Relaxed point defects in MnZrB2O6 (R-3)

Each is one defect in a periodic cell, named by the atoms that it adds and removes. Nearby atoms may have rearranged, and its site needn't be the most stable one. Unless it was free, the lattice is the bulk crystal's, which may come from another functional.

One O vacancy (B24Mn12O71Zr12), relaxed in r2SCAN+U:
119
Lattice="7.2444 6.971 -5.1571 -2.4148 9.7594 5.1571 9.6593 -16.7303 0" pbc="T T T"
Mn 12.072 -1.39 -5.147
O 15.108 -9.584 -3.872
B 14.479 -8.362 -3.849
O 15.225 -7.206 -3.8
O 12.713 -5.397 -3.826
B 12.075 -4.177 -3.842
O 12.813 -3.015 -3.825
O 10.289 -1.215 -3.834
B 9.652 0.005 -3.843
O 10.388 1.168 -3.827
O 7.883 2.966 -3.836
B 7.244 4.186 -3.846
O 7.975 5.352 -3.83
Zr 12.063 -6.967 -2.578
Zr 9.658 -2.784 -2.572
Zr 14.494 -2.801 -2.571
Zr 7.239 1.401 -2.577
Zr 12.067 1.406 -2.573
Zr 4.837 5.595 -2.582
Zr 9.629 5.623 -2.562
Zr 7.259 9.683 -2.562
B 7.194 7.193 -1.383
O 11.036 -13.993 -1.336
O 11.338 -10.913 -1.321
O 8.611 -9.816 -1.315
B 12.07 -9.746 -1.308
O 11.42 -8.532 -1.322
O 13.752 -6.775 -1.313
O 8.924 -6.735 -1.318
O 6.195 -5.632 -1.322
B 9.659 -5.57 -1.304
O 11.036 -5.623 -1.319
O 9.016 -4.352 -1.318
O 13.886 -4.39 -1.322
O 6.505 -2.551 -1.313
O 11.337 -2.559 -1.319
O 13.45 -1.46 -1.319
O 3.793 -1.448 -1.322
B 7.243 -1.388 -1.306
O 8.619 -1.444 -1.32
B 12.074 -1.395 -1.31
O 6.605 -0.167 -1.321
O 11.436 -0.175 -1.331
O 4.103 1.646 -1.327
O 8.915 1.645 -1.325
O 11.027 2.747 -1.314
B 4.838 2.812 -1.308
O 6.215 2.763 -1.324
B 9.65 2.81 -1.306
O 4.202 4.033 -1.314
O 9.01 4.033 -1.316
O 6.461 6.011 -1.339
O 3.787 6.936 -1.325
O 8.579 7.004 -1.349
O 6.221 11.012 -1.298
B 4.845 11.109 -1.303
Mn 7.247 -12.543 0.007
Mn 9.655 -8.373 0.01
Mn 2.417 -4.179 0.007
Mn 7.234 -4.177 0.01
Mn 12.082 -4.183 0.002
Mn 4.833 0.006 0.002
Mn 9.658 0.01 0
Mn 2.405 4.189 0.002
Mn 7.238 4.249 -0.017
Mn 4.889 8.335 -0.025
B 9.664 -11.186 1.329
O 8.287 -11.115 1.342
O 7.878 -8.195 1.331
B 7.244 -6.971 1.318
O 5.868 -6.905 1.331
O 10.705 -6.92 1.322
O 7.985 -5.809 1.326
O 5.449 -3.994 1.329
O 10.298 -3.997 1.324
B 4.811 -2.77 1.327
B 9.657 -2.776 1.311
O 3.437 -2.707 1.347
O 8.279 -2.723 1.324
O 5.561 -1.613 1.336
O 10.389 -1.61 1.323
O 3.061 0.185 1.315
O 7.879 0.19 1.323
B 2.427 1.405 1.284
B 7.242 1.412 1.306
O 1.05 1.463 1.266
O 5.866 1.464 1.321
O 10.689 1.464 1.317
O 3.161 2.568 1.317
O 7.977 2.576 1.319
O 0.638 4.323 1.339
O 5.477 4.371 1.319
O 3.451 5.632 1.327
B 4.826 5.584 1.316
O 8.284 5.644 1.321
O 0.741 6.712 1.332
O 5.556 6.752 1.342
O 3.064 8.535 1.314
B 2.423 9.753 1.303
O 5.86 9.814 1.324
O 3.154 10.922 1.321
O 3.453 14 1.328
Zr 9.669 -5.571 2.574
Zr 7.244 -1.381 2.579
Zr 4.834 2.799 2.58
Zr 2.417 6.978 2.577
O 6.502 -5.333 3.835
B 7.245 -4.173 3.845
O 6.608 -2.952 3.839
O 4.19 1.234 3.835
O 1.666 3.021 3.841
O 1.77 5.408 3.84
O -0.735 7.204 3.843
B 0.003 8.369 3.85
O -0.634 9.589 3.831
O 4.072 -1.147 3.851
B 4.82 0.009 3.854
B 2.405 4.188 3.851
Mn 7.24 -6.97 5.143
